Relaxed structures: I4/mmm ZrH2(101) on Fdd2 Ba3P4(100)

12 cells of ZrH2(101) on 2 of Ba3P4(100), with [1-1-1] along [011]; the film is strained by −1.8% and −3.8% in the plane and +2.6% along its normal. The learned potential PET-MAD placed the film on the substrate, for up to three pairs of terminations. DFT then relaxed up to 6 Å on each side of the interface, with the rest of the substrate held and the rest of the film rigid, and the same atoms of each slab alone.

The interface (36 Ba, 96 H, 48 P and 48 Zr atoms), relaxed in r2SCAN+rVV10:
228
Lattice="-3.0919 9.1085 0 -12.3677 0 0 0 0 48" pbc="T T F"
P -7.465 2.938 7.145
P -1.282 2.938 7.145
P -13.47 4.742 8.276
P -7.286 4.742 8.276
Ba -10.346 3.933 8.469
Ba -4.162 3.933 8.469
Ba -13.458 7.509 9.373
Ba -7.274 7.509 9.373
Ba -7.375 1.709 9.828
Ba -1.192 1.709 9.828
P -7.915 4.696 10.553
P -1.731 4.696 10.553
P -10.546 1.351 10.684
P -4.363 1.351 10.684
P -9.56 6.134 11.06
P -3.377 6.134 11.06
P -9.247 0.003 11.886
P -3.063 0.003 11.886
Ba -12.313 5.976 12.899
Ba -6.129 5.976 12.899
Ba -12.365 0 12.992
Ba -6.181 0 12.992
Ba -9.222 3.077 13.069
Ba -3.039 3.077 13.069
P -12.406 9.052 14.145
P -6.222 9.052 14.145
P -12.238 3.161 14.427
P -6.054 3.161 14.427
P -13.784 7.716 15.263
P -7.6 7.716 15.263
P -10.86 4.498 15.544
P -4.676 4.498 15.544
Ba -10.768 7.631 16.62
Ba -4.585 7.631 16.62
Ba -13.911 4.554 16.698
Ba -7.727 4.554 16.698
Ba -10.768 1.478 16.775
Ba -4.585 1.478 16.775
P -10.86 4.611 17.851
P -4.676 4.611 17.851
P -7.6 1.393 18.132
P -1.416 1.393 18.132
P -12.238 5.947 18.969
P -6.054 5.947 18.969
P -6.222 0.056 19.25
P -0.038 0.056 19.25
Ba -9.222 6.032 20.326
Ba -3.039 6.032 20.326
Ba -9.273 0 20.404
Ba -3.089 0 20.404
Ba -12.314 3.077 20.481
Ba -6.13 3.077 20.481
P -9.314 9.052 21.557
P -3.13 9.052 21.557
P -9.146 3.161 21.838
P -2.962 3.161 21.838
P -10.692 7.716 22.675
P -4.508 7.716 22.675
P -7.768 4.498 22.956
P -1.584 4.498 22.956
Ba -13.849 7.661 23.996
Ba -10.805 4.552 24.127
Ba -4.617 4.565 24.059
Ba -7.752 7.663 24.114
Ba -7.698 1.488 24.151
Ba -1.542 1.466 24.221
P -13.885 4.595 25.25
P -7.738 4.599 25.289
P -10.791 1.528 25.494
P -4.697 1.558 25.819
P -2.904 5.883 26.345
P -9.358 0.106 26.366
P -9.106 5.865 26.474
P -3.237 0.175 26.766
Ba -5.841 5.899 27.553
Ba -12.466 6.321 27.776
Ba -12.271 0.001 27.913
Ba -9.522 8.951 27.902
Ba -9.233 2.948 27.954
Ba -2.956 3.169 28.028
P -6.356 8.697 28.913
P -7.777 6.964 29.509
P -9.515 0.175 29.673
P -2.808 6.627 29.674
H -11.71 6.108 30.49
H -0.581 0.748 30.628
H -10.579 3.132 30.602
H -1.663 3.801 30.558
H -5.039 4.591 30.564
H -3.965 1.708 30.7
H -7.385 2.405 30.662
H -8.416 5.274 30.744
H -9.479 8.559 30.706
H -5.95 7.608 31.079
Zr -12.104 4.282 31.437
Zr -9.816 6.617 31.43
Zr -13.211 7.362 31.416
Zr -7.512 8.922 31.412
Zr -11.083 1.286 31.471
Zr -2.061 2.034 31.495
Zr -5.49 2.822 31.485
Zr -3.155 4.977 31.538
Zr -6.534 5.791 31.512
Zr -7.792 0.586 31.559
Zr -4.106 8.027 31.56
Zr -8.817 3.607 31.658
H -2.549 0.194 32.244
H -12.579 2.474 32.23
H -13.592 5.451 32.188
H -11.294 7.756 32.187
H -14.663 8.609 32.161
H -5.885 0.976 32.26
H -9.275 1.802 32.289
H -3.604 3.142 32.286
H -6.946 3.978 32.32
H -10.321 4.807 32.273
H -4.685 6.189 32.278
H -7.99 7.064 32.313
H -2.714 6.815 32.541
H -12.753 9.102 32.522
H -12.154 4.208 33.519
H -9.854 6.499 33.531
H -13.176 7.223 33.547
H -7.773 0.42 33.62
H -11.129 1.179 33.577
H -2.107 1.923 33.552
H -5.464 2.702 33.558
H -3.154 4.957 33.618
H -6.506 5.73 33.614
H -4.193 7.998 33.616
H -7.519 8.777 33.554
H -8.827 3.465 33.662
Zr -12.614 2.362 34.348
Zr -2.578 0.091 34.362
Zr -5.915 0.86 34.362
Zr -9.276 1.615 34.404
Zr -3.594 3.127 34.365
Zr -6.951 3.897 34.4
Zr -10.322 4.669 34.376
Zr -13.633 5.392 34.358
Zr -4.653 6.164 34.411
Zr -7.998 6.932 34.353
Zr -11.33 7.67 34.353
Zr -14.684 8.434 34.38
H -0.709 0.515 35.136
H -4.058 1.279 35.13
H -7.408 2.034 35.148
H -10.771 2.805 35.138
H -1.733 3.548 35.136
H -5.087 4.304 35.144
H -8.45 5.084 35.147
H -11.803 5.839 35.135
H -2.764 6.577 35.135
H -6.139 7.354 35.141
H -9.479 8.114 35.133
H -12.819 8.857 35.125
H -5.946 0.69 36.478
H -9.295 1.449 36.478
H -12.645 2.208 36.478
H -3.627 2.967 36.478
H -6.976 3.726 36.478
H -10.326 4.485 36.478
H -13.675 5.245 36.478
H -4.657 6.003 36.478
H -8.007 6.763 36.478
H -11.357 7.522 36.478
H -14.706 8.281 36.478
H -5.688 9.04 36.478
Zr -0.735 0.36 37.22
Zr -4.084 1.119 37.22
Zr -7.434 1.878 37.22
Zr -10.784 2.637 37.22
Zr -1.765 3.397 37.22
Zr -5.115 4.155 37.22
Zr -8.465 4.915 37.22
Zr -11.814 5.674 37.22
Zr -2.796 6.433 37.22
Zr -6.146 7.192 37.22
Zr -9.495 7.951 37.22
Zr -12.845 8.71 37.22
H -7.892 0.016 38.034
H -11.242 0.775 38.034
H -2.224 1.534 38.034
H -5.573 2.293 38.034
H -8.923 3.052 38.034
H -12.273 3.811 38.034
H -3.255 4.57 38.034
H -6.604 5.329 38.034
H -9.954 6.088 38.034
H -13.303 6.847 38.034
H -4.285 7.606 38.034
H -7.635 8.365 38.034
H -0.786 0.142 39.356
H -4.135 0.901 39.356
H -7.485 1.66 39.356
H -10.835 2.419 39.356
H -1.816 3.178 39.356
H -5.166 3.937 39.356
H -8.515 4.696 39.356
H -11.865 5.455 39.356
H -2.847 6.214 39.356
H -6.197 6.973 39.356
H -9.546 7.732 39.356
H -12.896 8.491 39.356
Zr -11.296 0.56 40.082
Zr -2.277 1.32 40.082
Zr -5.627 2.079 40.082
Zr -8.977 2.838 40.082
Zr -12.326 3.597 40.082
Zr -3.308 4.356 40.082
Zr -6.658 5.115 40.082
Zr -10.007 5.874 40.082
Zr -13.357 6.633 40.082
Zr -4.339 7.392 40.082
Zr -7.688 8.151 40.082
Zr -11.038 8.91 40.082
H -6.073 0.256 41.002
H -9.423 1.015 41.002
H -12.773 1.774 41.002
H -3.755 2.534 41.002
H -7.104 3.293 41.002
H -10.454 4.052 41.002
H -13.803 4.811 41.002
H -4.785 5.57 41.002
H -8.135 6.329 41.002
H -11.484 7.088 41.002
H -14.834 7.847 41.002
H -5.816 8.606 41.002

The strained slab of I4/mmm ZrH2(101) alone (96 H and 48 Zr atoms), relaxed in r2SCAN+rVV10:
144
Lattice="-3.0919 9.1085 0 -12.3677 0 0 0 0 24" pbc="T T F"
H -9.506 0.158 6.813
H -0.488 0.917 6.813
H -3.837 1.676 6.813
H -7.187 2.435 6.813
H -10.537 3.194 6.813
H -1.519 3.953 6.813
H -4.868 4.712 6.813
H -8.218 5.471 6.813
H -11.567 6.23 6.813
H -2.549 6.989 6.813
H -5.899 7.748 6.813
H -9.248 8.507 6.813
Zr -7.637 0.621 7.731
Zr -10.987 1.38 7.731
Zr -1.969 2.139 7.731
Zr -5.318 2.898 7.731
Zr -8.668 3.657 7.731
Zr -12.017 4.416 7.731
Zr -2.999 5.175 7.731
Zr -6.349 5.934 7.731
Zr -9.698 6.693 7.731
Zr -13.048 7.452 7.731
Zr -4.03 8.211 7.731
Zr -7.379 8.97 7.731
H -2.434 0.285 8.445
H -5.784 1.044 8.445
H -9.133 1.803 8.445
H -12.483 2.562 8.445
H -3.465 3.321 8.445
H -6.814 4.08 8.445
H -10.164 4.839 8.445
H -13.514 5.598 8.445
H -4.495 6.357 8.445
H -7.845 7.116 8.445
H -11.195 7.875 8.445
H -14.544 8.635 8.445
H -7.74 0.451 9.759
H -11.09 1.21 9.759
H -2.072 1.969 9.759
H -5.421 2.728 9.759
H -8.771 3.487 9.759
H -12.12 4.247 9.759
H -3.102 5.006 9.759
H -6.452 5.764 9.759
H -9.802 6.524 9.759
H -13.151 7.283 9.759
H -4.133 8.042 9.759
H -7.483 8.801 9.759
Zr -2.543 0.107 10.569
Zr -5.893 0.866 10.569
Zr -9.243 1.625 10.569
Zr -12.592 2.384 10.569
Zr -3.574 3.143 10.569
Zr -6.924 3.902 10.569
Zr -10.273 4.661 10.569
Zr -13.623 5.42 10.57
Zr -4.605 6.179 10.569
Zr -7.954 6.939 10.569
Zr -11.304 7.698 10.569
Zr -14.653 8.457 10.569
H -0.686 0.528 11.328
H -4.036 1.288 11.328
H -7.385 2.047 11.328
H -10.735 2.806 11.328
H -1.717 3.565 11.328
H -5.066 4.324 11.328
H -8.416 5.083 11.328
H -11.765 5.842 11.328
H -2.747 6.601 11.328
H -6.097 7.36 11.328
H -9.447 8.119 11.328
H -12.796 8.878 11.328
H -5.966 0.656 12.659
H -9.315 1.415 12.659
H -12.665 2.174 12.659
H -3.647 2.933 12.659
H -6.996 3.692 12.659
H -10.346 4.451 12.659
H -13.695 5.21 12.659
H -4.677 5.969 12.659
H -8.027 6.729 12.659
H -11.377 7.487 12.659
H -14.726 8.247 12.659
H -5.708 9.006 12.659
Zr -0.755 0.326 13.4
Zr -4.104 1.085 13.4
Zr -7.454 1.844 13.4
Zr -10.803 2.603 13.4
Zr -1.785 3.362 13.4
Zr -5.135 4.121 13.4
Zr -8.485 4.88 13.4
Zr -11.834 5.639 13.4
Zr -2.816 6.399 13.4
Zr -6.166 7.158 13.4
Zr -9.515 7.917 13.4
Zr -12.865 8.676 13.4
H -11.262 0.741 14.214
H -2.244 1.5 14.214
H -5.593 2.259 14.214
H -8.943 3.018 14.214
H -12.293 3.777 14.214
H -3.275 4.536 14.214
H -6.624 5.295 14.214
H -9.974 6.054 14.214
H -13.323 6.813 14.214
H -4.305 7.572 14.214
H -7.655 8.331 14.214
H -11.004 9.09 14.214
H -0.806 0.108 15.536
H -4.155 0.867 15.536
H -7.505 1.626 15.536
H -10.854 2.385 15.536
H -1.836 3.144 15.536
H -5.186 3.903 15.536
H -8.536 4.662 15.536
H -11.885 5.421 15.536
H -2.867 6.18 15.536
H -6.217 6.939 15.536
H -9.566 7.698 15.536
H -12.916 8.457 15.536
Zr -11.316 0.526 16.262
Zr -2.297 1.286 16.262
Zr -5.647 2.045 16.262
Zr -8.997 2.804 16.262
Zr -12.346 3.563 16.262
Zr -3.328 4.322 16.262
Zr -6.678 5.081 16.262
Zr -10.027 5.84 16.262
Zr -13.377 6.599 16.262
Zr -4.359 7.358 16.262
Zr -7.708 8.117 16.262
Zr -11.058 8.876 16.262
H -6.093 0.222 17.182
H -9.443 0.981 17.182
H -12.793 1.74 17.182
H -3.775 2.499 17.182
H -7.124 3.259 17.182
H -10.474 4.018 17.182
H -13.823 4.777 17.182
H -4.805 5.536 17.182
H -8.155 6.295 17.182
H -11.504 7.054 17.182
H -14.854 7.813 17.182
H -5.836 8.572 17.182
